Relaxed surfaces of NbB (Cmcm)

Miller indices refer to the conventional cell with roughly a = 3.3 Å, b = 8.7 Å, c = 3.2 Å. A slab's termination, or an adsorbate's site, needn't be the most stable one. Unless it was free, the lattice is the bulk crystal's, which may come from another functional.

A (010) slab (4 B and 4 Nb atoms), relaxed in RPBE:
8
Lattice="3.1857 0 0 0 3.319 0 0 0 21.7315" pbc="T T F"
Nb 0.796 0 7.422
B 2.389 1.66 8.186
B 0.796 1.66 9.132
Nb 2.389 0 9.907
Nb 0.796 1.66 11.825
B 2.389 0 12.6
B 0.796 0 13.546
Nb 2.389 1.66 14.309

A (010) slab with H added as an adsorbate (16 B, 1 H and 16 Nb atoms), relaxed in RPBE with the first 16 atoms held:
33
Lattice="0 6.638 0 -6.3715 -3.319 0 0 0 21.7315" pbc="T T F"
Nb -5.575 0 6.172
Nb -2.389 0 6.172
Nb -5.575 3.319 6.172
Nb -2.389 3.319 6.172
B -3.982 -1.66 6.936
B -3.982 1.66 6.936
B -0.796 1.66 6.936
B -0.796 4.979 6.936
B -5.575 -1.66 7.882
B -5.575 1.66 7.882
B -2.389 1.66 7.882
B -2.389 4.979 7.882
Nb -3.982 0 8.657
Nb -0.796 0 8.657
Nb -3.982 3.319 8.657
Nb -0.796 3.319 8.657
Nb -5.575 -1.66 10.541
Nb -5.575 1.66 10.557
Nb -2.395 1.66 10.582
Nb -2.383 4.979 10.582
B -3.976 -0.011 11.347
B -0.802 0.011 11.348
B -3.976 3.33 11.348
B -0.803 3.308 11.347
B -5.575 0.015 12.241
B -5.575 3.304 12.244
B -2.389 0 12.328
B -2.389 3.319 12.329
Nb -4.008 1.659 13.034
Nb -0.77 4.978 13.034
Nb -4.111 -1.659 13.113
Nb -0.667 1.66 13.113
H -5.575 -1.649 14.457

A (010) slab with H added as an adsorbate (16 B, 1 H and 16 Nb atoms), relaxed in RPBE with the first 16 atoms held:
33
Lattice="0 6.638 0 -6.3715 -3.319 0 0 0 21.7315" pbc="T T F"
Nb -5.575 0 6.172
Nb -2.389 0 6.172
Nb -5.575 3.319 6.172
Nb -2.389 3.319 6.172
B -3.982 -1.66 6.936
B -3.982 1.66 6.936
B -0.796 1.66 6.936
B -0.796 4.979 6.936
B -5.575 -1.66 7.882
B -5.575 1.66 7.882
B -2.389 1.66 7.882
B -2.389 4.979 7.882
Nb -3.982 0 8.657
Nb -0.796 0 8.657
Nb -3.982 3.319 8.657
Nb -0.796 3.319 8.657
Nb -5.566 -1.651 10.567
Nb -5.566 1.65 10.567
Nb -2.398 1.65 10.567
Nb -2.398 4.987 10.567
B -0.81 -0.001 11.314
B -3.982 3.318 11.289
B -0.783 3.318 11.314
B -3.982 -0.001 11.377
B -5.592 3.318 12.239
B -2.373 3.318 12.239
B -5.547 -0.001 12.327
B -2.418 -0.001 12.327
Nb -0.797 1.659 13.002
Nb -0.796 4.978 13.002
Nb -3.983 -1.816 13.127
Nb -3.982 1.813 13.127
H -3.982 3.319 14.429

A (010) slab with CO added as an adsorbate (16 B, 1 C, 16 Nb and 1 O atoms), relaxed in RPBE with the first 16 atoms held:
34
Lattice="0 6.638 0 -6.3715 -3.319 0 0 0 21.7315" pbc="T T F"
Nb -5.575 0 6.172
Nb -2.389 0 6.172
Nb -5.575 3.319 6.172
Nb -2.389 3.319 6.172
B -3.982 -1.66 6.936
B -3.982 1.66 6.936
B -0.796 1.66 6.936
B -0.796 4.979 6.936
B -5.575 -1.66 7.882
B -5.575 1.66 7.882
B -2.389 1.66 7.882
B -2.389 4.979 7.882
Nb -3.982 0 8.657
Nb -0.796 0 8.657
Nb -3.982 3.319 8.657
Nb -0.796 3.319 8.657
Nb -5.584 -1.661 10.58
Nb -2.389 1.626 10.557
Nb -5.584 1.661 10.58
Nb -2.389 5.013 10.557
B -3.985 0 11.348
B -0.797 0 11.334
B -4.002 3.319 11.264
B -0.785 3.319 11.272
B -2.401 3.319 12.165
B -5.568 0 12.292
B -2.383 0 12.333
B -5.616 3.319 12.326
Nb -3.949 -1.75 13.046
Nb -3.949 1.75 13.046
Nb -0.854 1.772 13.084
Nb -0.854 4.866 13.084
C -2.531 3.319 13.875
O -1.321 3.319 14.607
